Relaxed structures: Pnma SrHfO3(010) on C2/m Al2O3(100)

1 cell of SrHfO3(010) on 2 of Al2O3(100), with [001] along [001]; the film is strained by +0.5% and −2.6% in the plane and +0.9% along its normal. The learned potential PET-MAD placed the film on the substrate, for up to three pairs of terminations. DFT then relaxed up to 6 Å on each side of the interface, with the rest of the substrate held and the rest of the film rigid, and the same atoms of each slab alone.

The strained slab of Pnma SrHfO3(010) alone (10 Hf, 30 O and 10 Sr atoms), relaxed in r2SCAN+rVV10:
50
Lattice="0 5.6097 0 -5.8057 0 0 0 0 32" pbc="T T F"
O -4.482 1.548 6.649
O -1.578 1.256 6.673
Hf -5.774 0.061 6.967
Hf -2.875 2.742 6.968
O -1.349 4.111 7.168
O -4.252 4.303 7.173
Sr -5.664 2.874 8.811
Sr -2.757 5.537 8.816
O -0.044 0.366 8.917
O -2.963 2.437 8.917
O -1.218 3.978 10.664
O -4.119 4.435 10.68
Hf -2.901 2.807 10.981
Hf -5.804 5.604 10.98
O -1.66 1.179 11.26
O -4.561 1.621 11.271
Sr -3.076 0.037 13.015
Sr -0.175 2.76 13.015
O -2.783 3.168 13.016
O -5.716 5.246 13.015
O -1.672 1.168 14.794
O -4.569 1.622 14.776
Hf -2.898 2.799 15.069
Hf -5.8 5.604 15.069
O -4.125 4.43 15.345
O -1.228 3.977 15.364
O -0.078 0.352 17.123
O -3.014 2.431 17.124
Sr -5.621 2.838 17.124
Sr -2.72 5.562 17.123
O -1.226 3.977 18.884
O -4.123 4.431 18.902
Hf -2.897 2.8 19.177
Hf -5.801 5.604 19.177
O -1.671 1.168 19.454
O -4.567 1.621 19.472
Sr -3.088 0.026 21.211
Sr -0.184 2.765 21.216
O -2.786 3.147 21.223
O -5.7 5.253 21.223
O -1.734 1.104 23.048
O -4.637 1.689 23.046
Hf -2.883 2.809 23.319
Hf -5.785 5.591 23.319
O -1.15 3.899 23.542
O -4.053 4.5 23.535
Sr -2.655 0.065 25.211
Sr -5.559 2.723 25.217
O -0.148 0.304 25.334
O -3.053 2.485 25.332

The interface (32 Al, 10 Hf, 78 O and 10 Sr atoms), relaxed in r2SCAN+rVV10:
130
Lattice="0 5.6097 0 -5.8057 0 0 0 0 56" pbc="T T F"
O -4.354 1.139 7.043
O -1.451 1.139 7.043
O -4.355 4.311 7.068
O -1.452 4.311 7.068
Al -2.902 5.534 7.302
Al 0 5.534 7.302
Al -4.354 2.719 7.882
Al -1.451 2.719 7.882
O -5.805 2.703 8.897
O -2.902 2.703 8.897
O -5.805 5.559 9.121
O -2.902 5.559 9.121
Al -4.354 5.522 10.087
Al -1.451 5.522 10.087
Al -5.805 2.798 10.779
Al -2.902 2.798 10.779
O -4.354 3.965 10.871
O -1.451 3.965 10.871
O -4.353 1.454 10.977
O -1.451 1.454 10.977
O -2.903 2.636 12.725
O 0 2.636 12.725
O -2.903 0.106 12.853
O 0 0.106 12.853
Al -4.354 1.284 12.895
Al -1.451 1.284 12.895
Al -2.903 4.162 13.663
Al 0 4.162 13.663
O -4.354 4.113 14.644
O -1.451 4.113 14.644
O -4.354 1.406 14.753
O -1.451 1.406 14.753
Al -2.903 1.357 15.735
Al 0 1.357 15.735
Al -4.354 4.235 16.503
Al -1.451 4.235 16.503
O -2.903 5.413 16.545
O 0 5.413 16.545
O -2.903 2.883 16.673
O 0 2.883 16.673
O -4.354 4.061 18.426
O -1.451 4.061 18.426
O -4.354 1.531 18.555
O -1.451 1.531 18.555
Al -2.903 2.709 18.596
Al 0 2.709 18.596
Al -4.354 5.587 19.364
Al -1.451 5.587 19.364
O -2.903 5.538 20.346
O 0 5.538 20.346
O -2.903 2.831 20.455
O 0 2.831 20.455
Al -4.354 2.782 21.437
Al -1.451 2.782 21.437
Al -2.903 0.05 22.205
Al 0 0.05 22.205
O -4.354 1.228 22.247
O -1.451 1.228 22.247
O -4.354 4.308 22.375
O -1.451 4.308 22.375
O -2.889 5.484 24.131
O -0.006 5.484 24.134
O -2.89 2.966 24.25
O -0.005 2.976 24.261
Al -4.345 4.135 24.305
Al -1.453 4.147 24.32
Al -0.049 1.413 25.042
Al -2.848 1.411 25.051
O -4.354 1.364 25.936
O -1.445 1.36 26.087
O -4.337 4.256 26.183
O -1.469 4.259 26.218
Al -5.792 4.232 27.151
Al -2.918 4.226 27.227
Al -4.364 1.433 27.675
O -2.935 2.634 28.043
O -5.777 2.669 28.024
O -5.753 0.142 28.121
O -2.952 0.169 28.142
Al -1.431 1.411 28.237
O -1.373 1.496 30.153
O -4.312 3.72 30.424
Sr -0.934 4.056 30.354
Sr -3.915 1.274 30.535
O -2.403 5.186 32.093
O -5.326 0.127 32.16
Hf -4.117 4.05 32.344
Hf -1.22 1.237 32.353
O -2.945 2.358 32.621
O -0.071 2.912 32.612
O -1.16 0.903 34.404
Sr -1.424 4.011 34.429
O -4.032 4.402 34.448
Sr -4.328 1.275 34.451
O -2.915 2.416 36.203
O -0.006 2.87 36.185
Hf -1.238 1.242 36.478
Hf -4.141 4.047 36.478
O -5.368 0.068 36.754
O -2.471 5.224 36.773
Sr -3.963 1.2 38.532
O -1.321 1.599 38.532
O -4.257 3.678 38.533
Sr -1.058 4.085 38.533
O -5.366 0.069 40.311
O -2.47 5.225 40.293
Hf -1.238 1.242 40.586
Hf -4.14 4.047 40.586
O -2.914 2.416 40.863
O -0.005 2.868 40.881
O -1.153 0.884 42.64
Sr -4.319 1.284 42.64
Sr -1.418 4.008 42.64
O -4.026 4.416 42.641
O -2.915 2.416 44.419
O -0.006 2.87 44.401
Hf -1.245 1.237 44.683
Hf -4.147 4.054 44.682
O -5.359 0.078 44.977
O -2.454 5.211 44.988
O -1.301 1.601 46.741
O -4.217 3.693 46.741
Sr -3.995 1.174 46.847
Sr -1.093 4.116 46.852
O -2.576 5.334 48.497
O -5.477 5.573 48.5
Hf -1.215 1.307 48.695
Hf -4.119 3.987 48.695
O -2.854 2.473 48.975
O -5.76 2.826 48.981

The strained slab of Pnma SrHfO3(010) alone (10 Hf, 30 O and 10 Sr atoms), relaxed in r2SCAN+rVV10:
50
Lattice="0 5.6097 0 -5.8057 0 0 0 0 32" pbc="T T F"
O -1.382 1.542 6.669
O -4.285 3.744 6.669
Sr -3.903 1.314 6.799
Sr -0.999 3.972 6.799
O -5.291 0.141 8.475
O -2.387 5.144 8.47
Hf -1.222 1.228 8.687
Hf -4.124 4.057 8.688
O -2.976 2.351 8.949
O -0.073 2.935 8.951
O -1.15 0.896 10.773
Sr -4.332 1.277 10.793
Sr -1.429 4.01 10.79
O -4.041 4.389 10.773
O -0.007 2.869 12.533
O -2.916 2.415 12.551
Hf -1.239 1.241 12.826
Hf -4.142 4.046 12.827
O -5.369 0.067 13.102
O -2.472 5.224 13.122
Sr -3.964 1.199 14.88
O -1.322 1.599 14.881
O -4.258 3.678 14.881
Sr -1.059 4.084 14.881
O -2.47 5.224 16.641
O -5.367 0.068 16.66
Hf -1.239 1.241 16.934
Hf -4.141 4.047 16.935
O -2.915 2.415 17.212
O -0.006 2.868 17.23
O -1.154 0.883 18.989
Sr -4.32 1.284 18.988
Sr -1.419 4.007 18.988
O -4.027 4.415 18.989
O -0.007 2.869 20.749
O -2.916 2.415 20.767
Hf -1.246 1.237 21.031
Hf -4.148 4.053 21.031
O -5.36 0.077 21.325
O -2.455 5.21 21.337
O -1.302 1.6 23.089
O -4.218 3.693 23.089
Sr -3.995 1.173 23.195
Sr -1.094 4.115 23.201
O -2.577 5.334 24.845
O -5.478 5.572 24.849
Hf -1.216 1.306 25.043
Hf -4.12 3.986 25.044
O -2.855 2.472 25.323
O -5.76 2.825 25.33
